Relaxed structures: Ag2In2STe3

In Ag2In2STe3, a fraction x of the Te atoms was replaced by Se. Every composition used one cell of 8 atoms with 3 of these sites, and the atoms and the lattice relaxed.

Ag2In2STe3 (C2), relaxed in TM (VASP) (doubtful: this method may have relaxed the cell to another structure than the given one):
{"group": "C2", "cell": {"a": 13.509, "b": 6.433, "c": 6.151, "beta": 116.82}, "sites": [["Ag", "4c", 0.1005, 0.9732, 0.7506], ["In", "4c", 0.1262, 0.4776, 0.37], ["S", "2b", 0, 0.2794, 0.5], ["Te", "2a", 0, 0.7571, 0], ["Te", "4c", 0.2375, 0.2007, 0.2119]]}

Ag2In2STe3 (C2), relaxed in vdW-DF2 (SIESTA):
{"group": "C2", "cell": {"a": 14.425, "b": 6.679, "c": 6.533, "beta": 115.83}, "sites": [["Ag", "4c", 0.1109, 0.9956, 0.8188], ["In", "4c", 0.122, 0.4661, 0.3799], ["S", "2b", 0, 0.2494, 0.5], ["Te", "2a", 0, 0.7333, 0], ["Te", "4c", 0.2478, 0.2167, 0.2328]]}

Ag2In2STe2Se (C2), relaxed in PBEsol (our DFT code):
{"group": "C2", "cell": {"a": 13.558, "b": 6.237, "c": 6.122, "beta": 116.31}, "sites": [["Ag", "4c", 0.1048, 0.987, 0.8311], ["In", "4c", 0.1186, 0.4749, 0.3698], ["S", "2b", 0, 0.2473, 0.5], ["Se", "2a", 0, 0.7259, 0], ["Te", "4c", 0.2484, 0.2213, 0.2287]]}

Ag2In2STe2Se (C2), relaxed in r2SCAN (our DFT code):
{"group": "C2", "cell": {"a": 13.596, "b": 6.365, "c": 6.189, "beta": 116.65}, "sites": [["Ag", "4c", 0.1036, 0.9853, 0.8262], ["In", "4c", 0.1188, 0.4759, 0.3696], ["S", "2b", 0, 0.2567, 0.5], ["Se", "2a", 0, 0.7191, 0], ["Te", "4c", 0.2475, 0.2207, 0.2329]]}

Ag2In2STe2Se (C2), relaxed in TM (VASP) (doubtful: this method may have relaxed the cell to another structure than the given one):
{"group": "C2", "cell": {"a": 13.231, "b": 6.349, "c": 6.083, "beta": 117.09}, "sites": [["Ag", "4c", 0.0965, 0.9663, 0.754], ["In", "4c", 0.1219, 0.4897, 0.3553], ["S", "2b", 0, 0.2825, 0.5], ["Se", "2a", 0, 0.7489, 0], ["Te", "4c", 0.2358, 0.198, 0.2109]]}

Ag2In2STe2Se (C2), relaxed in vdW-DF2 (SIESTA):
{"group": "C2", "cell": {"a": 14.132, "b": 6.66, "c": 6.382, "beta": 116.3}, "sites": [["Ag", "4c", 0.101, 0.9839, 0.814], ["In", "4c", 0.1208, 0.4772, 0.3689], ["S", "2b", 0, 0.2594, 0.5], ["Se", "2a", 0, 0.7227, 0], ["Te", "4c", 0.2465, 0.2176, 0.2264]]}

Ag2In2STeSe2 (C2), relaxed in PBEsol (our DFT code):
{"group": "C2", "cell": {"a": 13.3, "b": 6.086, "c": 6.092, "beta": 116.23}, "sites": [["Ag", "4c", 0.1247, 0.9976, 0.8425], ["In", "4c", 0.1269, 0.4644, 0.3877], ["S", "2b", 0, 0.2362, 0.5], ["Se", "4c", 0.2484, 0.2195, 0.2464], ["Te", "2a", 0, 0.7402, 0]]}

Ag2In2STeSe2 (C2), relaxed in r2SCAN (our DFT code):
{"group": "C2", "cell": {"a": 13.348, "b": 6.172, "c": 6.185, "beta": 116.43}, "sites": [["Ag", "4c", 0.1248, 0.9967, 0.8411], ["In", "4c", 0.1269, 0.4655, 0.3872], ["S", "2b", 0, 0.2436, 0.5], ["Se", "4c", 0.2479, 0.2183, 0.2533], ["Te", "2a", 0, 0.7349, 0]]}

Ag2In2SSe3 (C2), relaxed in HSE06 (our DFT code):
{"group": "C2", "cell": {"a": 13.184, "b": 6.13, "c": 6.075, "beta": 116.98}, "sites": [["Ag", "4c", 0.118, 0.9874, 0.8511], ["In", "4c", 0.124, 0.4742, 0.3772], ["S", "2b", 0, 0.2499, 0.5], ["Se", "2a", 0, 0.7186, 0], ["Se", "4c", 0.2489, 0.2239, 0.2545]]}

Ag2In2SSe3 (C2), relaxed in PBEsol (our DFT code):
{"group": "C2", "cell": {"a": 13.121, "b": 6.021, "c": 5.968, "beta": 116.63}, "sites": [["Ag", "4c", 0.117, 0.9861, 0.8432], ["In", "4c", 0.1245, 0.4753, 0.3759], ["S", "2b", 0, 0.2431, 0.5], ["Se", "2a", 0, 0.7311, 0], ["Se", "4c", 0.2476, 0.2212, 0.2422]]}

Ag2In2SSe3 (C2), relaxed in TM (VASP) (doubtful: this method may have relaxed the cell to another structure than the given one):
{"group": "C2", "cell": {"a": 12.797, "b": 6.148, "c": 5.893, "beta": 117.13}, "sites": [["Ag", "4c", 0.1062, 0.0391, 0.458], ["In", "4c", 0.1296, 0.509, 0.8969], ["S", "2b", 0, 0.7167, 0.5], ["Se", "2a", 0, 0.2427, 0], ["Se", "4c", 0.2322, 0.8025, 0.2434]]}
